Relaxed structures from a DFT study of these cases:
- solid Zr(C12H20N)(C7H7) (C12H20N has SMILES CC(C)(C)c1ccc(C(C)(C)C)[n-]1, C7H7 has SMILES C1=CC=C[CH-]C=C1); molecular crystal, 4 formula units per primitive cell
- gaseous Zr(C12H20N)(C7H7) (C12H20N has SMILES CC(C)(C)c1ccc(C(C)(C)C)[n-]1, C7H7 has SMILES C1=CC=C[CH-]C=C1); 4 formula units per primitive cell

They can include metastable forms, forms that only their symmetry keeps from distorting, and reference structures, such as a clean host or a free molecule. Many lattices were held, and may come from another functional.

The crystal (Zr(C12H20N)(C7H7)), relaxed in rev-vdW-DF2 with the lattice free:
{"group": "P2_1/c", "cell": {"a": 6.31, "b": 29.826, "c": 9.94, "beta": 113.87}, "sites": [["C", "4e", 0.0606, 0.5749, 0.1501], ["C", "4e", 0.1859, 0.1872, 0.2002], ["C", "4e", 0.2108, 0.2142, 0.0884], ["C", "4e", 0.2196, 0.5054, 0.2989], ["C", "4e", 0.2302, 0.1579, 0.6956], ["C", "4e", 0.2322, 0.1015, 0.945], ["C", "4e", 0.2657, 0.705, 0.1708], ["C", "4e", 0.2827, 0.548, 0.2348], ["C", "4e", 0.3057, 0.0772, 0.0799], ["C", "4e", 0.3418, 0.6679, 0.6584], ["C", "4e", 0.3495, 0.7283, 0.3085], ["C", "4e", 0.3619, 0.1712, 0.3349], ["C", "4e", 0.3932, 0.6795, 0.1068], ["C", "4e", 0.3978, 0.5348, 0.1309], ["C", "4e", 0.4181, 0.2326, 0.0844], ["C", "4e", 0.4346, 0.1129, 0.9244], ["C", "4e", 0.4496, 0.5747, 0.3638], ["C", "4e", 0.4569, 0.1343, 0.7925], ["C", "4e", 0.4909, 0.5963, 0.7955], ["H", "4e", 0.013, 0.1733, 0.1725], ["H", "4e", 0.0195, 0.0863, 0.2759], ["H", "4e", 0.0531, 0.219, 0.9887], ["H", "4e", 0.054, 0.1093, 0.8723], ["H", "4e", 0.0659, 0.0539, 0.4369], ["H", "4e", 0.0772, 0.7034, 0.1126], ["H", "4e", 0.0846, 0.134, 0.6532], ["H", "4e", 0.0961, 0.0156, 0.7101], ["H", "4e", 0.0979, 0.6047, 0.0978], ["H", "4e", 0.1391, 0.5143, 0.3752], ["H", "4e", 0.1819, 0.6522, 0.58], ["H", "4e", 0.1861, 0.1845, 0.7574], ["H", "4e", 0.1925, 0.0633, 0.1279], ["H", "4e", 0.2159, 0.7421, 0.3404], ["H", "4e", 0.2487, 0.174, 0.6011], ["H", "4e", 0.275, 0.5157, 0.0364], ["H", "4e", 0.2894, 0.662, 0.0046], ["H", "4e", 0.3035, 0.1475, 0.3964], ["H", "4e", 0.3127, 0.68, 0.7542], ["H", "4e", 0.3327, 0.578, 0.7255], ["H", "4e", 0.3653, 0.0721, 0.6628], ["H", "4e", 0.3748, 0.0149, 0.8601], ["H", "4e", 0.38, 0.6974, 0.6051], ["H", "4e", 0.3971, 0.25, 0.483], ["H", "4e", 0.4486, 0.0134, 0.3134], ["H", "4e", 0.4523, 0.5647, 0.0878], ["H", "4e", 0.4645, 0.6104, 0.8902], ["N", "4e", 0.3713, 0.5979, 0.4563], ["Zr", "4e", 0.4809, 0.1559, 0.1461]]}

A free molecule (19 C, 27 H, 1 N and 1 Zr atoms), relaxed in rev-vdW-DF2:
48
pbc="F F F"
H 0.752 0.219 -4
H 2.348 -0.562 -3.999
H 2.014 0.777 -2.867
H 0.115 -3.085 -2.299
H 1.2 -2.826 -3.696
H -0.396 -2.024 -3.639
H 2.802 -0.787 -0.972
H 3.042 -2.114 -2.141
H 1.983 -2.35 -0.719
H -0.445 -2.262 2.158
H -1.66 -1.944 3.431
H -0.509 -0.667 2.952
H -3.713 -1.904 0.291
H -3.524 -2.654 1.902
H -2.338 -2.996 0.608
H -2.461 0.939 2.437
H -3.561 -0.348 3.003
H -3.808 0.384 1.402
H 1.733 3.262 -1.435
H -0.232 3.978 -0.318
H 3.421 1.775 -0.662
H -1.024 3.362 1.831
H 3.521 0.61 1.405
H -0.022 1.9 3.418
H 1.996 0.665 3.212
H -0.852 1.201 -2.527
H -2.597 1.264 -0.459
N -0.269 -1.118 -0.193
C 1.579 -0.112 -3.352
C 0.465 -2.342 -3.031
C 2.304 -1.628 -1.483
C -1.122 -1.503 2.577
C -2.978 -2.217 1.05
C -3.04 0.056 2.121
C 1.107 -1.136 -2.311
C -2.125 -1.019 1.518
C 1.629 2.925 -0.402
C 0.449 3.366 0.276
C 2.641 2.021 0.061
C -0.034 2.985 1.568
C 2.71 1.336 1.311
C 0.566 2.097 2.52
C 1.789 1.369 2.403
C -0.853 0.53 -1.67
C -1.773 0.564 -0.58
C 0.043 -0.535 -1.414
C -1.402 -0.483 0.298
Zr 0.531 1.033 0.417

A free molecule (19 C, 27 H, 1 N and 1 Zr atoms), relaxed in rev-vdW-DF2:
48
pbc="F F F"
H -1.881 -1.878 3.102
H -3.389 -0.939 3.097
H -1.818 -0.094 3.127
H -3.1 -2.19 -0.451
H -4.128 -2.215 1.011
H -2.582 -3.109 0.988
H -2.633 1.234 1.072
H -4.152 0.297 1.036
H -3.104 0.365 -0.412
H -0.431 0.357 -3.102
H 1.01 0.282 -4.16
H 1.059 1.223 -2.644
H 0.961 -3.119 -2.579
H 0.977 -2.231 -4.128
H -0.478 -2.198 -3.091
H 3.115 -0.109 -1.838
H 3.072 -0.959 -3.406
H 3.084 -1.893 -1.895
H 1.776 0.94 3.434
H 3.448 0.935 1.75
H -0.36 1.979 3.399
H 3.403 1.968 -0.388
H -1.348 3.268 1.663
H 1.664 3.259 -1.368
H -0.452 3.813 -0.46
H 0.36 -1.788 2.272
H 2.269 -1.794 0.351
N -0.689 -0.632 -0.682
C -2.356 -0.963 2.716
C -3.088 -2.191 0.649
C -3.107 0.317 0.687
C 0.667 0.305 -3.113
C 0.622 -2.202 -3.085
C 2.698 -0.978 -2.371
C -2.365 -0.934 1.182
C 1.164 -0.945 -2.369
C 1.573 1.571 2.567
C 2.582 1.568 1.551
C 0.28 2.185 2.539
C 2.548 2.178 0.257
C -0.313 2.965 1.496
C 1.503 2.959 -0.332
C 0.234 3.306 0.222
C 0.232 -1.467 1.24
C 1.237 -1.47 0.228
C -0.95 -0.973 0.638
C 0.628 -0.978 -0.952
Zr 0.559 0.971 0.552
